Relaxed structures from a DFT study of ZnEt2 adsorbed on hydroxylated monoclinic HfO2(001), with 7.6 bridging OH per nm²

They can include metastable forms and reference structures, such as a clean host or a free molecule. Learned potentials proposed many of the starting structures, and made any amorphous part.

A slab (C4H26Hf32O72Zn), relaxed in r2SCAN+rVV10 with the first 36 atoms held:
135
Lattice="10.179 0 0 0 10.3684 0 0 0 35" pbc="T T F"
H 3.292 1.962 5
H 8.381 1.962 5.001
H 3.289 7.146 5
H 8.379 7.145 5
O 3.831 1.323 5.473
O 8.92 1.323 5.473
O 3.829 6.508 5.472
O 8.919 6.507 5.472
H 0.565 0.193 5.641
H 5.654 0.192 5.641
H 0.564 5.377 5.64
H 5.653 5.374 5.643
O 4.339 3.885 5.775
O 9.429 3.885 5.775
O 4.34 9.069 5.774
O 9.429 9.069 5.774
O 1.188 0.791 6.1
O 6.277 0.791 6.099
O 1.187 5.975 6.099
O 6.276 5.973 6.1
Hf 2.993 4.966 6.691
Hf 8.083 4.966 6.691
Hf 2.994 10.15 6.691
Hf 8.083 10.15 6.691
Hf 5.069 2.405 6.925
Hf 10.159 2.406 6.925
Hf 5.069 7.59 6.924
Hf 10.158 7.59 6.924
O 1.733 3.438 7.218
O 6.823 3.437 7.218
O 1.733 8.621 7.218
O 6.823 8.621 7.218
O 3.591 1.225 8.029
O 8.681 1.225 8.029
O 3.591 6.409 8.028
O 8.681 6.409 8.028
O 4.034 3.887 8.311
O 9.123 3.887 8.311
O 4.035 9.071 8.312
O 9.122 9.071 8.317
O 0.814 1.643 8.835
O 5.905 1.642 8.834
O 0.816 6.827 8.832
O 5.904 6.828 8.834
Hf 2.463 2.771 9.201
Hf 7.552 2.772 9.202
Hf 2.462 7.956 9.202
Hf 7.55 7.957 9.205
Hf 4.704 0.216 9.656
Hf 9.789 0.218 9.658
Hf 4.697 5.402 9.653
Hf 9.789 5.402 9.653
O 1.295 4.256 9.945
O 6.384 4.257 9.946
O 1.3 9.445 9.944
O 6.392 9.445 9.952
O 3.133 1.326 10.597
O 8.218 1.329 10.601
O 3.13 6.513 10.595
O 8.218 6.513 10.598
O 3.618 3.84 10.874
O 8.709 3.841 10.873
O 3.627 9.024 10.878
O 8.712 9.027 10.893
O 0.362 0.904 11.534
O 5.456 0.903 11.534
O 0.362 6.091 11.525
O 5.452 6.09 11.528
Hf 2.053 4.948 11.817
Hf 7.144 4.953 11.815
Hf 2.054 10.128 11.821
Hf 7.152 10.136 11.834
Hf 4.275 2.391 12.267
Hf 9.374 2.4 12.271
Hf 4.296 7.587 12.27
Hf 9.379 7.58 12.277
O 0.848 3.52 12.629
O 5.936 3.516 12.624
O 0.871 8.676 12.611
O 5.974 8.679 12.622
O 2.696 1.279 13.167
O 7.803 1.285 13.184
O 2.725 6.461 13.165
O 7.799 6.468 13.175
O 3.165 3.945 13.437
O 8.249 3.952 13.43
O 3.18 9.131 13.441
O 8.284 9.14 13.486
O 4.978 1.759 14.243
O 10.07 1.77 14.263
O 5.013 6.932 14.265
O 10.106 6.91 14.25
Hf 1.671 2.766 14.549
Hf 6.74 2.771 14.516
Hf 1.694 7.922 14.525
Hf 6.764 7.947 14.55
Hf 3.72 0.224 14.804
Hf 8.853 0.231 14.831
Hf 3.755 5.389 14.789
Hf 8.838 5.393 14.788
O 5.584 4.403 15.34
O 0.473 9.529 15.28
O 5.54 9.559 15.299
O 0.472 4.39 15.363
O 7.36 1.245 15.69
O 2.357 1.296 15.707
O 2.411 6.467 15.715
O 7.516 6.491 15.728
H 6.142 10.204 15.724
H 1.097 4.992 15.815
H 6.201 4.997 15.812
H 1.055 10.065 15.851
O 2.932 3.841 15.989
O 8.014 3.807 15.977
O 2.889 9.033 15.998
O 7.975 9.064 16.069
H 8.603 3.209 16.448
H 3.433 3.205 16.508
H 3.408 8.412 16.514
H 8.522 8.393 16.488
H 10.147 1.249 16.746
H 4.972 1.531 16.826
C 9.678 1.016 17.72
Zn 7.729 0.653 17.753
C 4.937 1.463 17.925
H 0.243 9.341 18.012
H 3.896 1.268 18.2
H 9.784 1.981 18.238
H 5.575 9.779 18.181
H 5.191 2.469 18.276
H 1.431 0.208 18.397
C 0.364 10.34 18.44
C 5.921 0.415 18.454
H 5.92 0.441 19.547
H 0.081 10.267 19.492

A slab (C4H26Hf32O72Zn), relaxed in r2SCAN+rVV10 with the first 36 atoms held:
135
Lattice="10.179 0 0 0 10.3684 0 0 0 35" pbc="T T F"
H 3.292 1.962 5
H 8.381 1.962 5.001
H 3.289 7.146 5
H 8.379 7.145 5
O 3.831 1.323 5.473
O 8.92 1.323 5.473
O 3.829 6.508 5.472
O 8.919 6.507 5.472
H 0.565 0.193 5.641
H 5.654 0.192 5.641
H 0.564 5.377 5.64
H 5.653 5.374 5.643
O 4.339 3.885 5.775
O 9.429 3.885 5.775
O 4.34 9.069 5.774
O 9.429 9.069 5.774
O 1.188 0.791 6.1
O 6.277 0.791 6.099
O 1.187 5.975 6.099
O 6.276 5.973 6.1
Hf 2.993 4.966 6.691
Hf 8.083 4.966 6.691
Hf 2.994 10.15 6.691
Hf 8.083 10.15 6.691
Hf 5.069 2.405 6.925
Hf 10.159 2.406 6.925
Hf 5.069 7.59 6.924
Hf 10.158 7.59 6.924
O 1.733 3.438 7.218
O 6.823 3.437 7.218
O 1.733 8.621 7.218
O 6.823 8.621 7.218
O 3.591 1.225 8.029
O 8.681 1.225 8.029
O 3.591 6.409 8.028
O 8.681 6.409 8.028
O 4.032 3.887 8.317
O 9.125 3.887 8.312
O 4.034 9.071 8.31
O 9.123 9.071 8.31
O 0.815 1.645 8.835
O 5.905 1.643 8.832
O 0.815 6.828 8.835
O 5.903 6.827 8.835
Hf 2.46 2.774 9.206
Hf 7.552 2.772 9.202
Hf 2.463 7.956 9.202
Hf 7.552 7.954 9.2
Hf 4.699 0.218 9.652
Hf 9.787 0.218 9.653
Hf 4.7 5.402 9.658
Hf 9.795 5.4 9.656
O 6.39 4.262 9.943
O 1.296 9.442 9.944
O 6.385 9.44 9.944
O 1.305 4.264 9.951
O 3.129 1.328 10.598
O 8.219 1.329 10.595
O 3.128 6.512 10.603
O 8.222 6.51 10.597
O 3.623 3.843 10.893
O 8.718 3.839 10.877
O 3.62 9.024 10.872
O 8.707 9.023 10.873
O 0.362 0.903 11.527
O 5.451 0.906 11.524
O 0.366 6.085 11.538
O 5.452 6.087 11.536
Hf 7.145 4.943 11.82
Hf 2.064 4.953 11.836
Hf 2.056 10.138 11.812
Hf 7.142 10.131 11.816
Hf 4.29 2.395 12.275
Hf 9.388 2.403 12.269
Hf 4.283 7.582 12.273
Hf 9.362 7.575 12.266
O 0.892 3.487 12.614
O 5.963 3.488 12.607
O 0.845 8.7 12.622
O 5.936 8.703 12.628
O 2.71 1.284 13.173
O 7.816 1.275 13.163
O 2.71 6.469 13.191
O 7.784 6.463 13.168
O 8.272 3.948 13.439
O 3.159 9.137 13.426
O 8.253 9.129 13.435
O 3.199 3.959 13.49
O 5.019 1.722 14.246
O 10.061 6.951 14.247
O 10.104 1.747 14.264
O 4.976 6.953 14.265
Hf 6.784 2.735 14.518
Hf 1.679 2.761 14.547
Hf 6.759 7.95 14.546
Hf 1.645 7.958 14.512
Hf 3.748 0.209 14.785
Hf 8.845 0.205 14.787
Hf 3.759 5.414 14.846
Hf 8.811 5.412 14.806
O 5.56 4.335 15.273
O 0.459 4.378 15.274
O 0.496 9.59 15.343
O 5.557 9.571 15.364
O 2.423 1.299 15.727
O 7.502 1.283 15.713
H 1.061 5.038 15.679
O 2.245 6.424 15.692
O 7.448 6.486 15.708
H 1.115 10.194 15.802
H 6.184 10.171 15.817
H 6.14 4.859 15.856
O 7.976 3.845 15.993
O 2.929 8.983 15.974
O 8.015 9.028 15.986
O 2.874 3.877 16.07
H 3.552 8.394 16.413
H 3.416 3.214 16.508
H 8.485 3.21 16.502
H 8.499 8.388 16.515
H 5.145 6.418 16.688
H 10.129 7.237 17.112
H 9.615 5.546 17.302
Zn 2.67 6.045 17.745
C 4.646 6.226 17.652
C 9.925 6.447 17.846
H 5.245 4.142 17.988
H 4.815 7.189 18.159
C 5.43 5.138 18.4
H 6.511 5.301 18.365
H 9.045 6.756 18.42
C 0.974 6.149 18.709
H 0.795 5.248 19.303
H 1.101 6.956 19.44
H 5.132 5.103 19.45

A slab (C4H26Hf32O72Zn), relaxed in r2SCAN+rVV10 with the first 36 atoms held:
135
Lattice="10.179 0 0 0 10.3684 0 0 0 35" pbc="T T F"
H 3.292 1.962 5
H 8.381 1.962 5.001
H 3.289 7.146 5
H 8.379 7.145 5
O 3.831 1.323 5.473
O 8.92 1.323 5.473
O 3.829 6.508 5.472
O 8.919 6.507 5.472
H 0.565 0.193 5.641
H 5.654 0.192 5.641
H 0.564 5.377 5.64
H 5.653 5.374 5.643
O 4.339 3.885 5.775
O 9.429 3.885 5.775
O 4.34 9.069 5.774
O 9.429 9.069 5.774
O 1.188 0.791 6.1
O 6.277 0.791 6.099
O 1.187 5.975 6.099
O 6.276 5.973 6.1
Hf 2.993 4.966 6.691
Hf 8.083 4.966 6.691
Hf 2.994 10.15 6.691
Hf 8.083 10.15 6.691
Hf 5.069 2.405 6.925
Hf 10.159 2.406 6.925
Hf 5.069 7.59 6.924
Hf 10.158 7.59 6.924
O 1.733 3.438 7.218
O 6.823 3.437 7.218
O 1.733 8.621 7.218
O 6.823 8.621 7.218
O 3.591 1.225 8.029
O 8.681 1.225 8.029
O 3.591 6.409 8.028
O 8.681 6.409 8.028
O 4.034 3.886 8.311
O 9.123 3.887 8.31
O 4.034 9.072 8.314
O 9.123 9.071 8.313
O 0.816 1.643 8.833
O 5.904 1.643 8.836
O 0.815 6.827 8.833
O 5.904 6.829 8.834
Hf 2.463 2.771 9.202
Hf 7.553 2.772 9.202
Hf 2.462 7.956 9.203
Hf 7.551 7.957 9.204
Hf 4.703 0.216 9.659
Hf 9.791 0.217 9.655
Hf 4.699 5.402 9.653
Hf 9.787 5.403 9.653
O 1.295 4.258 9.944
O 6.386 4.258 9.944
O 1.301 9.445 9.947
O 6.391 9.446 9.948
O 3.13 1.327 10.603
O 8.22 1.327 10.6
O 3.129 6.512 10.595
O 8.218 6.513 10.597
O 3.619 3.839 10.874
O 8.709 3.84 10.872
O 3.625 9.024 10.883
O 8.715 9.025 10.883
O 0.367 0.905 11.528
O 5.452 0.9 11.538
O 0.362 6.091 11.526
O 5.451 6.087 11.528
Hf 7.144 4.948 11.816
Hf 2.054 4.953 11.812
Hf 2.057 10.131 11.825
Hf 7.151 10.132 11.83
Hf 4.28 2.394 12.271
Hf 9.369 2.391 12.268
Hf 4.296 7.583 12.272
Hf 9.379 7.585 12.273
O 0.85 3.518 12.625
O 5.935 3.514 12.621
O 0.878 8.676 12.614
O 5.969 8.676 12.613
O 2.699 1.278 13.188
O 7.795 1.285 13.176
O 2.717 6.465 13.167
O 7.805 6.465 13.169
O 3.162 3.948 13.434
O 8.252 3.948 13.431
O 3.188 9.134 13.457
O 8.277 9.143 13.461
O 10.083 1.754 14.239
O 4.973 1.763 14.255
O 5.011 6.929 14.263
O 10.102 6.919 14.256
Hf 1.662 2.771 14.518
Hf 6.751 2.759 14.534
Hf 1.679 7.935 14.532
Hf 6.782 7.937 14.538
Hf 3.751 0.213 14.813
Hf 8.817 0.236 14.839
Hf 3.748 5.399 14.785
Hf 8.839 5.387 14.787
O 0.487 4.395 15.342
O 0.464 9.539 15.29
O 5.567 9.563 15.285
O 5.553 4.388 15.355
O 2.353 1.285 15.733
O 7.388 1.271 15.7
O 2.411 6.48 15.72
O 7.504 6.472 15.718
H 1.109 5.001 15.795
H 6.184 4.984 15.807
H 1.054 10.119 15.805
H 6.169 10.18 15.755
O 2.912 3.833 15.989
O 8.009 3.825 15.965
O 2.888 9.045 16.026
O 7.984 9.03 16.015
H 3.495 3.239 16.47
H 3.409 8.379 16.482
H 8.516 8.382 16.484
H 9.894 1.687 16.613
H 8.44 3.241 16.594
H 4.827 1.55 16.859
H 9.782 0.225 17.609
C 10.07 1.285 17.625
H 4.558 10.351 17.651
C 4.726 1.048 17.835
Zn 1.835 1.438 17.866
H 5.718 1.131 18.288
H 8.115 1.962 18.368
C 9.18 2.04 18.616
C 3.6 1.657 18.669
H 9.437 3.102 18.662
H 3.801 2.72 18.852
H 9.302 1.65 19.628
H 3.596 1.193 19.661

A slab (C4H26Hf32O72Zn), relaxed in r2SCAN+rVV10 with the first 36 atoms held:
135
Lattice="10.179 0 0 0 10.3684 0 0 0 35" pbc="T T F"
H 3.292 1.962 5
H 8.381 1.962 5.001
H 3.289 7.146 5
H 8.379 7.145 5
O 3.831 1.323 5.473
O 8.92 1.323 5.473
O 3.829 6.508 5.472
O 8.919 6.507 5.472
H 0.565 0.193 5.641
H 5.654 0.192 5.641
H 0.564 5.377 5.64
H 5.653 5.374 5.643
O 4.339 3.885 5.775
O 9.429 3.885 5.775
O 4.34 9.069 5.774
O 9.429 9.069 5.774
O 1.188 0.791 6.1
O 6.277 0.791 6.099
O 1.187 5.975 6.099
O 6.276 5.973 6.1
Hf 2.993 4.966 6.691
Hf 8.083 4.966 6.691
Hf 2.994 10.15 6.691
Hf 8.083 10.15 6.691
Hf 5.069 2.405 6.925
Hf 10.159 2.406 6.925
Hf 5.069 7.59 6.924
Hf 10.158 7.59 6.924
O 1.733 3.438 7.218
O 6.823 3.437 7.218
O 1.733 8.621 7.218
O 6.823 8.621 7.218
O 3.591 1.225 8.029
O 8.681 1.225 8.029
O 3.591 6.409 8.028
O 8.681 6.409 8.028
O 4.035 3.887 8.314
O 9.122 3.887 8.317
O 4.034 9.071 8.311
O 9.123 9.071 8.31
O 0.817 1.642 8.831
O 5.905 1.643 8.834
O 0.815 6.826 8.834
O 5.905 6.827 8.834
Hf 2.462 2.772 9.203
Hf 7.55 2.773 9.205
Hf 2.462 7.955 9.201
Hf 7.552 7.956 9.202
Hf 4.697 0.218 9.654
Hf 9.789 0.219 9.653
Hf 4.704 5.401 9.656
Hf 9.79 5.402 9.658
O 1.298 4.259 9.947
O 1.295 9.44 9.945
O 6.384 9.441 9.946
O 6.392 4.261 9.951
O 3.13 1.329 10.596
O 8.218 1.328 10.598
O 3.132 6.511 10.597
O 8.219 6.512 10.6
O 3.626 3.84 10.881
O 8.712 3.842 10.892
O 3.618 9.024 10.874
O 8.709 9.025 10.873
O 0.365 0.91 11.524
O 5.452 0.906 11.528
O 0.364 6.09 11.533
O 5.456 6.088 11.534
Hf 2.055 4.944 11.823
Hf 7.15 4.951 11.832
Hf 2.054 10.133 11.817
Hf 7.144 10.137 11.815
Hf 4.295 2.402 12.272
Hf 9.38 2.395 12.277
Hf 4.275 7.575 12.268
Hf 9.374 7.584 12.269
O 0.867 3.499 12.619
O 5.973 3.494 12.62
O 0.846 8.707 12.629
O 5.936 8.699 12.625
O 2.723 1.277 13.167
O 7.8 1.283 13.173
O 2.697 6.463 13.168
O 7.802 6.468 13.182
O 3.179 3.946 13.447
O 3.165 9.128 13.437
O 8.25 9.135 13.43
O 8.282 3.954 13.483
O 4.979 6.943 14.246
O 5.015 1.744 14.263
O 10.107 1.725 14.251
O 10.072 6.95 14.258
Hf 1.692 2.742 14.532
Hf 6.765 2.76 14.549
Hf 1.67 7.951 14.546
Hf 6.741 7.952 14.518
Hf 3.753 0.206 14.79
Hf 8.837 0.208 14.788
Hf 3.72 5.411 14.81
Hf 8.851 5.413 14.824
O 0.466 4.339 15.3
O 5.541 4.368 15.297
O 5.579 9.583 15.343
O 0.467 9.569 15.367
O 2.415 1.288 15.718
O 7.515 1.305 15.727
H 6.14 5.003 15.738
O 7.369 6.429 15.694
O 2.357 6.488 15.706
H 1.09 10.159 15.835
H 6.197 10.175 15.816
H 1.04 4.877 15.878
O 2.886 3.856 16.008
O 2.926 9.03 15.993
O 8.01 8.992 15.976
O 7.976 3.88 16.066
H 8.601 8.391 16.438
H 3.416 3.229 16.508
H 8.533 3.213 16.479
H 3.43 8.388 16.5
H 10.118 6.459 16.744
H 4.969 6.592 16.826
C 9.693 6.214 17.734
Zn 7.753 5.813 17.772
C 4.887 6.461 17.918
H 0.097 5.344 18.059
H 3.859 6.149 18.131
H 5.683 4.468 18.18
H 5.016 7.469 18.325
H 9.475 8.315 18.374
C 5.948 5.497 18.453
C 10.036 7.412 18.639
H 0.919 7.674 18.597
H 5.934 5.524 19.546
H 9.788 7.195 19.68

A slab (C4H26Hf32O72Zn), relaxed in r2SCAN+rVV10 with the first 36 atoms held:
135
Lattice="10.179 0 0 0 10.3684 0 0 0 35" pbc="T T F"
H 3.292 1.962 5
H 8.381 1.962 5.001
H 3.289 7.146 5
H 8.379 7.145 5
O 3.831 1.323 5.473
O 8.92 1.323 5.473
O 3.829 6.508 5.472
O 8.919 6.507 5.472
H 0.565 0.193 5.641
H 5.654 0.192 5.641
H 0.564 5.377 5.64
H 5.653 5.374 5.643
O 4.339 3.885 5.775
O 9.429 3.885 5.775
O 4.34 9.069 5.774
O 9.429 9.069 5.774
O 1.188 0.791 6.1
O 6.277 0.791 6.099
O 1.187 5.975 6.099
O 6.276 5.973 6.1
Hf 2.993 4.966 6.691
Hf 8.083 4.966 6.691
Hf 2.994 10.15 6.691
Hf 8.083 10.15 6.691
Hf 5.069 2.405 6.925
Hf 10.159 2.406 6.925
Hf 5.069 7.59 6.924
Hf 10.158 7.59 6.924
O 1.733 3.438 7.218
O 6.823 3.437 7.218
O 1.733 8.621 7.218
O 6.823 8.621 7.218
O 3.591 1.225 8.029
O 8.681 1.225 8.029
O 3.591 6.409 8.028
O 8.681 6.409 8.028
O 4.033 3.886 8.315
O 9.124 3.887 8.312
O 4.033 9.072 8.312
O 9.123 9.071 8.312
O 0.815 1.644 8.835
O 5.905 1.641 8.834
O 0.815 6.827 8.835
O 5.905 6.826 8.832
Hf 2.462 2.772 9.206
Hf 7.553 2.771 9.201
Hf 2.462 7.957 9.203
Hf 7.552 7.955 9.201
Hf 4.697 0.219 9.656
Hf 9.79 0.217 9.655
Hf 4.699 5.402 9.654
Hf 9.792 5.401 9.656
O 6.386 4.256 9.945
O 1.297 9.442 9.95
O 6.384 9.441 9.947
O 1.3 4.259 9.952
O 3.129 1.329 10.598
O 8.22 1.327 10.598
O 3.128 6.511 10.599
O 8.222 6.511 10.593
O 3.623 3.841 10.886
O 8.712 3.839 10.877
O 3.621 9.025 10.878
O 8.71 9.024 10.875
O 0.364 0.904 11.533
O 5.451 0.907 11.533
O 0.364 6.088 11.536
O 5.454 6.091 11.526
Hf 7.143 4.946 11.816
Hf 2.06 4.952 11.829
Hf 2.059 10.136 11.824
Hf 7.141 10.131 11.818
Hf 4.29 2.402 12.279
Hf 9.377 2.397 12.269
Hf 4.284 7.579 12.271
Hf 9.377 7.584 12.268
O 0.864 3.506 12.625
O 5.955 3.506 12.629
O 0.858 8.696 12.629
O 5.945 8.692 12.626
O 2.717 1.287 13.173
O 7.799 1.28 13.171
O 2.71 6.473 13.177
O 7.801 6.462 13.161
O 8.265 3.942 13.439
O 3.173 9.14 13.445
O 8.257 9.129 13.434
O 3.175 3.961 13.461
O 4.998 6.925 14.248
O 5.002 1.756 14.274
O 10.085 1.757 14.263
O 10.073 6.949 14.268
Hf 6.778 2.748 14.545
Hf 1.669 2.764 14.54
Hf 1.669 7.944 14.544
Hf 6.765 7.936 14.53
Hf 3.744 0.212 14.808
Hf 8.838 0.205 14.788
Hf 3.739 5.409 14.828
Hf 8.845 5.388 14.782
O 0.488 4.4 15.337
O 5.594 4.406 15.335
O 0.475 9.583 15.346
O 5.571 9.562 15.329
H 6.235 5.097 15.634
O 2.352 1.274 15.701
O 7.506 1.289 15.723
H 1.112 5.053 15.732
O 2.31 6.433 15.701
O 7.458 6.438 15.696
H 6.179 10.14 15.831
H 1.103 10.208 15.768
O 2.954 3.818 16.027
O 8.025 3.841 16
O 2.923 9.007 15.99
O 8.004 9.008 15.984
H 3.455 3.09 16.409
H 8.576 3.191 16.443
H 3.437 8.399 16.533
H 8.535 8.383 16.482
H 4.832 6.92 16.722
H 4.964 1.635 16.818
C 4.764 6.544 17.753
C 4.791 1.648 17.904
Zn 5.058 4.619 17.921
H 3.71 1.672 18.063
H 3.755 6.788 18.099
H 6.837 7.03 18.241
H 5.155 0.687 18.282
H 6.593 2.728 18.383
C 5.514 2.838 18.539
H 5.726 8.36 18.541
C 5.831 7.272 18.59
H 5.363 2.811 19.624
H 5.77 6.989 19.644
